Relaxed structures: R-3m KDyS2(0001) on P-62m CaAgP(10-10)

2 cells of KDyS2(0001) on 1 of CaAgP(10-10), with [11-20] along [0001]; the film is strained by +3.8% and +0.6% in the plane and −1.5% along its normal. The learned potential PET-MAD placed the film on the substrate, for up to three pairs of terminations. DFT then relaxed up to 6 Å on each side of the interface, with the rest of the substrate held and the rest of the film rigid, and the same atoms of each slab alone.

The interface (12 Ag, 12 Ca, 6 Dy, 6 K, 12 P and 12 S atoms), relaxed in r2SCAN+rVV10:
60
Lattice="4.1728 0 0 0 7.004 0 0 0 60.48" pbc="T T F"
Ca 4.171 1.841 7.639
P 2.083 0.095 8.091
Ag 2.081 4.626 8.726
P 0 3.505 10.017
Ca 4.17 6.436 10.047
Ag 2.085 1.778 10.114
Ag 2.085 4.391 11.629
P 2.085 0.011 12.133
Ca 0 2.057 12.58
Ca 0 5.559 13.641
P 2.086 3.502 14.121
Ag 2.086 0.879 14.62
P 0 0 16.143
Ca 0 2.889 16.143
Ag 2.086 5.245 16.143
Ag 2.086 0.879 17.666
P 2.086 3.502 18.165
Ca 0 5.559 18.645
Ca 0 2.057 19.707
P 2.086 0 20.187
Ag 2.086 4.381 20.686
Ag 2.086 1.744 22.209
P 0 3.502 22.209
Ca 0 6.391 22.209
Ag 2.086 4.381 23.732
P 2.086 0 24.231
Ca 0 2.057 24.711
Ca 0.001 5.547 25.809
P 2.087 3.498 26.234
Ag 2.084 0.838 26.69
Ca 0.002 2.909 28.265
Ag 2.09 5.247 28.335
P 0.003 6.929 28.422
Ag 2.09 1.003 29.512
P 2.088 3.49 30.219
Ca 0.002 5.163 31.048
K 4.171 1.804 31.945
S 2.083 0.615 33.823
S 4.169 4.236 33.797
Dy 2.082 3.045 35.212
Dy 4.17 6.521 35.281
S 4.169 1.898 36.668
S 2.082 5.354 36.719
K 2.083 0.729 38.822
K 4.169 4.231 38.822
S 2.082 3.056 40.959
S 4.168 6.558 40.959
Dy 4.169 1.896 42.407
Dy 2.083 5.398 42.407
S 2.083 0.736 43.855
S 4.169 4.237 43.855
K 2.083 3.063 45.991
K 4.169 6.565 45.991
S 4.167 1.932 48.108
S 2.081 5.394 48.107
Dy 2.079 0.731 49.543
Dy 4.166 4.277 49.587
S 2.081 3.09 51.039
S 4.17 6.614 50.992
K 4.169 1.931 52.848

The strained slab of R-3m KDyS2(0001) alone (6 Dy, 6 K and 12 S atoms), relaxed in r2SCAN+rVV10:
24
Lattice="4.1728 0 0 0 7.004 0 0 0 34.56" pbc="T T F"
K 4.169 1.841 6.866
S 2.082 0.684 8.647
S 4.168 4.17 8.687
Dy 2.081 3.047 10.134
Dy 4.168 6.497 10.098
S 4.168 1.85 11.564
S 2.082 5.388 11.562
K 2.082 0.723 13.695
K 4.168 4.225 13.695
S 2.081 3.049 15.832
S 4.167 6.551 15.832
Dy 4.169 1.89 17.279
Dy 2.082 5.392 17.279
S 2.082 0.729 18.728
S 4.168 4.231 18.728
K 2.082 3.057 20.863
K 4.168 6.559 20.863
S 4.166 1.926 22.98
S 2.08 5.388 22.98
Dy 2.078 0.725 24.415
Dy 4.165 4.271 24.46
S 2.081 3.084 25.912
S 4.169 6.608 25.865
K 4.168 1.925 27.721

The interface (12 Ag, 12 Ca, 6 Dy, 6 K, 12 P and 12 S atoms), relaxed in r2SCAN+rVV10:
60
Lattice="4.1728 0 0 0 7.004 0 0 0 60.48" pbc="T T F"
Ag 2.085 1.207 7.46
P 2.087 3.642 7.726
Ca 0.001 5.488 7.985
Ca 4.171 2.212 9.269
P 2.086 6.979 9.67
Ag 2.081 4.417 10.217
Ag 2.087 1.753 11.717
Ca 4.172 6.405 11.686
P 0.002 3.528 11.783
Ag 2.086 4.381 13.229
P 2.086 0 13.727
Ca 0 2.057 14.208
Ca 0 5.559 15.269
P 2.086 3.502 15.749
Ag 2.086 0.879 16.248
P 0 0 17.771
Ca 0 2.889 17.771
Ag 2.086 5.245 17.771
Ag 2.086 0.879 19.294
P 2.086 3.502 19.793
Ca 0 5.559 20.273
Ca 0 2.057 21.335
P 2.086 0 21.815
Ag 2.086 4.381 22.314
Ag 2.086 1.744 23.837
P 0 3.502 23.837
Ca 0 6.391 23.837
Ag 2.087 4.359 25.333
P 2.087 6.995 25.821
Ca 0.001 2.017 26.386
Ca 0 5.533 27.329
P 2.087 3.443 28.005
Ag 2.088 0.927 28.375
Ag 2.086 5.428 29.539
P 0.002 0.039 29.742
Ca 0.001 2.864 30.076
K 2.094 6.937 32.229
S 2.096 2.414 33.859
S 0.009 5.829 34.04
Dy 0.009 1.233 35.375
Dy 2.095 4.689 35.418
S 2.096 0.082 36.823
S 0.009 3.532 36.867
K 2.096 2.409 38.976
K 0.01 5.911 38.976
S 0.009 1.234 41.113
S 2.095 4.736 41.113
Dy 2.096 0.075 42.561
Dy 0.01 3.577 42.561
S 2.096 2.416 44.009
S 0.01 5.918 44.009
K 0.01 1.242 46.145
K 2.096 4.744 46.145
S 2.094 0.11 48.262
S 0.008 3.573 48.261
Dy 2.093 2.455 49.741
Dy 0.006 5.914 49.697
S 2.096 4.792 51.146
S 0.008 1.269 51.193
K 2.096 0.11 53.002

The interface (12 Ag, 12 Ca, 6 Dy, 6 K, 12 P and 12 S atoms), relaxed in r2SCAN+rVV10:
60
Lattice="4.1728 0 0 0 7.004 0 0 0 60.48" pbc="T T F"
P 0.003 0.016 7.513
Ca 4.172 2.828 7.522
Ag 2.088 5.462 7.663
Ag 2.083 0.912 8.989
P 2.087 3.493 9.393
Ca 4.172 5.591 9.997
Ca 4.172 2.028 11.024
P 2.086 7.003 11.534
Ag 2.086 4.381 12.003
Ag 2.086 1.744 13.526
P 0 3.502 13.526
Ca 0 6.391 13.526
Ag 2.086 4.381 15.049
P 2.086 0 15.548
Ca 0 2.057 16.028
Ca 0 5.559 17.09
P 2.086 3.502 17.57
Ag 2.086 0.879 18.069
P 0 0 19.592
Ca 0 2.889 19.592
Ag 2.086 5.245 19.592
Ag 2.086 0.879 21.115
P 2.086 3.502 21.614
Ca 0 5.559 22.094
Ca 0 2.057 23.155
P 2.086 0 23.636
Ag 2.086 4.381 24.134
Ag 2.089 1.756 25.635
P 0.002 3.519 25.613
Ca 0.002 6.397 25.7
Ag 2.091 4.441 27.189
P 2.09 6.982 27.754
Ca 0.005 2.181 28.102
Ca 0.006 5.523 29.517
P 2.094 3.592 29.617
Ag 2.092 1.128 30.006
K 0.016 2.931 32.08
S 2.106 1.724 33.838
S 0.023 5.303 33.815
Dy 0.022 0.586 35.278
Dy 2.109 4.146 35.265
S 0.022 2.963 36.702
S 2.108 6.455 36.739
K 2.109 1.813 38.855
K 0.023 5.315 38.855
S 0.022 0.638 40.992
S 2.108 4.14 40.992
Dy 0.023 2.981 42.44
Dy 2.11 6.483 42.44
S 2.109 1.82 43.888
S 0.023 5.322 43.888
K 0.023 0.646 46.024
K 2.109 4.148 46.024
S 0.021 3.016 48.141
S 2.107 6.479 48.141
Dy 2.105 1.815 49.576
Dy 0.019 5.361 49.62
S 0.023 0.694 51.025
S 2.108 4.174 51.072
K 0.023 3.016 52.882
